Relaxed structures from a DFT study of SiH4 adsorbed on amorphous Al2O3 with 7.2 F per nm²

They can include metastable forms and reference structures, such as a clean host or a free molecule. Learned potentials proposed many of the starting structures, and made any amorphous part.

A slab (Al36F8H10O53Si), relaxed in r2SCAN+rVV10 with the first 52 atoms held:
108
Lattice="10.3634 0 0 -0.0736 10.699 0 0 0 28" pbc="T T F"
H 0.559 4.656 5
H 9.607 0.713 5.199
H 5.632 10.403 5.731
O 0.467 5.129 5.829
O 9.748 10.666 5.761
H 9.216 6.821 6.071
O 5.081 10.394 6.52
H 5.85 3.325 6.611
H 1.074 0.032 6.696
O 8.667 6.339 6.703
O 9.895 2.857 6.856
O 7.309 9.059 6.923
O 7.394 1.112 7.008
O 5.21 2.731 7.013
O 2.407 3.369 7.13
Al 9.449 4.684 7.081
Al 1.776 5.05 7.104
O 2.843 6.349 7.106
Al 8.641 10.293 7.097
O 1.708 0.529 7.281
Al 1.059 2.227 7.485
Al 5.694 1.061 7.626
O 7.882 4.029 7.639
O 9.609 8.793 7.656
Al 8.473 2.212 7.85
Al 5.698 9.097 7.78
Al 8.071 7.673 7.858
O 3.776 9.044 8.201
Al 3.864 3.176 8.336
O 0.419 4.942 8.326
O 9.387 0.712 8.424
Al 3.141 7.388 8.432
O 4.031 1.361 8.509
O 6.329 7.542 8.528
Al 2.936 10.63 8.5
O 5.972 10.427 8.972
Al 6.879 4.149 9.114
O 0.801 2.328 9.245
O 5.134 4.168 9.174
Al 10.305 8.272 9.16
O 1.593 7.613 9.329
O 9.011 7.104 9.36
O 7.605 2.534 9.503
O 2.728 4.054 9.619
Al 0.226 0.58 9.739
O 4.096 6.629 9.674
Al 0.954 4.024 9.782
O 1.936 10.629 9.955
O 7.274 5.504 10.122
Al 5.875 6.843 10.183
O 9.971 9.604 10.252
Al 4.009 4.947 10.604
Al 8.879 5.944 10.703
Al 5.893 10.091 10.682
O 10.067 4.608 10.887
Al 8.132 1.838 11.043
Al 1.985 7.238 11.042
O 9.812 1.267 11.226
O 6.343 8.376 11.211
O 7.018 0.555 11.472
O 2.479 5.627 11.526
O 5.214 5.713 11.644
O 0.302 7.431 11.654
Al 2.602 10.425 11.686
O 4.461 10.546 11.66
Al 10.072 9.137 11.903
O 2.766 8.526 11.981
O 8.054 3.239 12.108
O 2.304 1.423 12.33
O 5.227 2.485 12.301
O 8.61 5.897 12.528
O 0.9 10.178 12.587
Al 0.454 1.2 12.749
Al 9.562 4.269 12.705
Al 5.75 0.687 12.943
F 0.441 3.007 12.911
O 8.837 8.504 12.943
Al 3.623 2.326 13.049
Al 7.052 8.489 12.959
Al 6.642 3.157 13.196
Al 2.261 5.22 13.265
Al 5.125 5.939 13.381
Al 9.971 6.961 13.357
O 0.55 5.43 13.472
O 3.237 3.884 13.57
Al 2.759 8.138 13.723
O 6.598 9.993 13.689
O 6.48 7.05 13.804
O 3.462 6.519 13.853
O 9.525 1.181 14.036
O 6.179 4.642 13.995
F 4.274 1.032 14.06
O 6.827 1.676 14.078
Al 7.681 5.639 14.235
F 1.056 7.876 14.155
O 8.719 4.086 14.39
Al 7.93 0.4 14.666
F 3.431 9.299 14.656
F 8.992 6.717 14.856
Al 9.418 2.629 15.144
F 8.287 9.878 15.716
F 0.52 2.965 15.827
F 8.301 1.779 16.131
H 7.203 5.669 16.158
H 5.012 6.564 16.439
H 6.986 8.021 16.708
Si 6.4 6.69 16.936
H 6.51 6.222 18.333

A slab (Al36F8H10O53Si), relaxed in r2SCAN+rVV10 with the first 52 atoms held:
108
Lattice="10.3634 0 0 -0.0736 10.699 0 0 0 28" pbc="T T F"
H 0.559 4.656 5
H 9.607 0.713 5.199
H 5.632 10.403 5.731
O 0.467 5.129 5.829
O 9.748 10.666 5.761
H 9.216 6.821 6.071
O 5.081 10.394 6.52
H 5.85 3.325 6.611
H 1.074 0.032 6.696
O 8.667 6.339 6.703
O 9.895 2.857 6.856
O 7.309 9.059 6.923
O 7.394 1.112 7.008
O 5.21 2.731 7.013
O 2.407 3.369 7.13
Al 9.449 4.684 7.081
Al 1.776 5.05 7.104
O 2.843 6.349 7.106
Al 8.641 10.293 7.097
O 1.708 0.529 7.281
Al 1.059 2.227 7.485
Al 5.694 1.061 7.626
O 7.882 4.029 7.639
O 9.609 8.793 7.656
Al 8.473 2.212 7.85
Al 5.698 9.097 7.78
Al 8.071 7.673 7.858
O 3.776 9.044 8.201
Al 3.864 3.176 8.336
O 0.419 4.942 8.326
O 9.387 0.712 8.424
Al 3.141 7.388 8.432
O 4.031 1.361 8.509
O 6.329 7.542 8.528
Al 2.936 10.63 8.5
O 5.972 10.427 8.972
Al 6.879 4.149 9.114
O 0.801 2.328 9.245
O 5.134 4.168 9.174
Al 10.305 8.272 9.16
O 1.593 7.613 9.329
O 9.011 7.104 9.36
O 7.605 2.534 9.503
O 2.728 4.054 9.619
Al 0.226 0.58 9.739
O 4.096 6.629 9.674
Al 0.954 4.024 9.782
O 1.936 10.629 9.955
O 7.274 5.504 10.122
Al 5.875 6.843 10.183
O 9.971 9.604 10.252
Al 4.009 4.947 10.604
Al 8.879 5.944 10.703
Al 5.893 10.091 10.683
O 10.068 4.609 10.888
Al 8.132 1.839 11.043
Al 1.986 7.237 11.042
O 9.812 1.268 11.226
O 6.343 8.376 11.211
O 7.017 0.557 11.471
O 2.48 5.627 11.529
O 5.214 5.712 11.643
O 0.302 7.431 11.654
Al 2.603 10.425 11.687
O 4.461 10.546 11.661
Al 10.072 9.138 11.903
O 2.766 8.524 11.981
O 8.053 3.241 12.107
O 2.304 1.423 12.33
O 5.225 2.487 12.301
O 8.612 5.898 12.529
O 0.9 10.178 12.587
Al 0.455 1.2 12.749
Al 9.562 4.269 12.706
Al 5.75 0.688 12.943
F 0.441 3.007 12.913
O 8.838 8.503 12.945
Al 7.052 8.488 12.961
Al 3.622 2.326 13.05
Al 6.64 3.158 13.197
Al 2.262 5.221 13.268
Al 5.128 5.943 13.379
Al 9.972 6.962 13.356
O 0.551 5.431 13.474
O 3.233 3.882 13.575
Al 2.76 8.138 13.724
O 6.6 9.994 13.688
O 6.482 7.049 13.801
O 3.466 6.52 13.858
O 9.526 1.181 14.037
O 6.176 4.642 13.998
F 4.275 1.032 14.06
O 6.827 1.677 14.078
Al 7.678 5.639 14.236
F 1.057 7.874 14.157
O 8.721 4.087 14.388
Al 7.93 0.4 14.666
F 3.423 9.309 14.65
F 8.99 6.719 14.861
Al 9.417 2.63 15.142
F 8.291 9.877 15.716
F 0.516 2.969 15.833
F 8.301 1.781 16.132
H 7.146 5.579 16.136
H 7.054 7.91 16.772
Si 7.276 6.551 17.29
H 8.627 6.341 17.843
H 6.22 6.105 18.223

A slab (Al36F8H10O53Si), relaxed in r2SCAN+rVV10 with the first 52 atoms held:
108
Lattice="10.3634 0 0 -0.0736 10.699 0 0 0 28" pbc="T T F"
H 0.559 4.656 5
H 9.607 0.713 5.199
H 5.632 10.403 5.731
O 0.467 5.129 5.829
O 9.748 10.666 5.761
H 9.216 6.821 6.071
O 5.081 10.394 6.52
H 5.85 3.325 6.611
H 1.074 0.032 6.696
O 8.667 6.339 6.703
O 9.895 2.857 6.856
O 7.309 9.059 6.923
O 7.394 1.112 7.008
O 5.21 2.731 7.013
O 2.407 3.369 7.13
Al 9.449 4.684 7.081
Al 1.776 5.05 7.104
O 2.843 6.349 7.106
Al 8.641 10.293 7.097
O 1.708 0.529 7.281
Al 1.059 2.227 7.485
Al 5.694 1.061 7.626
O 7.882 4.029 7.639
O 9.609 8.793 7.656
Al 8.473 2.212 7.85
Al 5.698 9.097 7.78
Al 8.071 7.673 7.858
O 3.776 9.044 8.201
Al 3.864 3.176 8.336
O 0.419 4.942 8.326
O 9.387 0.712 8.424
Al 3.141 7.388 8.432
O 4.031 1.361 8.509
O 6.329 7.542 8.528
Al 2.936 10.63 8.5
O 5.972 10.427 8.972
Al 6.879 4.149 9.114
O 0.801 2.328 9.245
O 5.134 4.168 9.174
Al 10.305 8.272 9.16
O 1.593 7.613 9.329
O 9.011 7.104 9.36
O 7.605 2.534 9.503
O 2.728 4.054 9.619
Al 0.226 0.58 9.739
O 4.096 6.629 9.674
Al 0.954 4.024 9.782
O 1.936 10.629 9.955
O 7.274 5.504 10.122
Al 5.875 6.843 10.183
O 9.971 9.604 10.252
Al 4.009 4.947 10.604
Al 8.879 5.944 10.703
Al 5.893 10.091 10.683
O 10.068 4.609 10.887
Al 8.132 1.839 11.043
Al 1.985 7.237 11.042
O 9.812 1.268 11.226
O 6.343 8.376 11.211
O 7.017 0.557 11.471
O 2.48 5.627 11.529
O 5.214 5.712 11.643
O 0.302 7.431 11.654
Al 2.603 10.425 11.687
O 4.461 10.546 11.661
Al 10.072 9.138 11.903
O 2.766 8.524 11.981
O 8.052 3.241 12.107
O 2.304 1.423 12.33
O 5.226 2.487 12.301
O 8.611 5.898 12.529
O 0.899 10.178 12.587
Al 0.455 1.2 12.749
Al 9.562 4.269 12.706
Al 5.75 0.688 12.943
F 0.441 3.007 12.912
O 8.838 8.503 12.944
Al 3.622 2.326 13.05
Al 7.052 8.488 12.961
Al 6.641 3.158 13.197
Al 2.262 5.221 13.268
Al 5.127 5.942 13.379
Al 9.972 6.962 13.356
O 0.551 5.432 13.474
O 3.233 3.882 13.575
Al 2.759 8.138 13.724
O 6.6 9.994 13.688
O 6.482 7.048 13.801
O 3.466 6.52 13.858
O 9.526 1.181 14.036
O 6.176 4.642 13.998
F 4.275 1.033 14.06
O 6.828 1.677 14.078
Al 7.677 5.639 14.236
F 1.056 7.874 14.157
O 8.72 4.087 14.388
F 3.423 9.309 14.65
Al 7.93 0.399 14.665
F 8.989 6.72 14.86
Al 9.417 2.63 15.142
F 8.292 9.876 15.714
F 0.515 2.97 15.834
F 8.3 1.78 16.131
H 7.149 5.576 16.138
H 7.023 7.907 16.766
Si 7.27 6.553 17.289
H 8.626 6.369 17.837
H 6.225 6.095 18.228
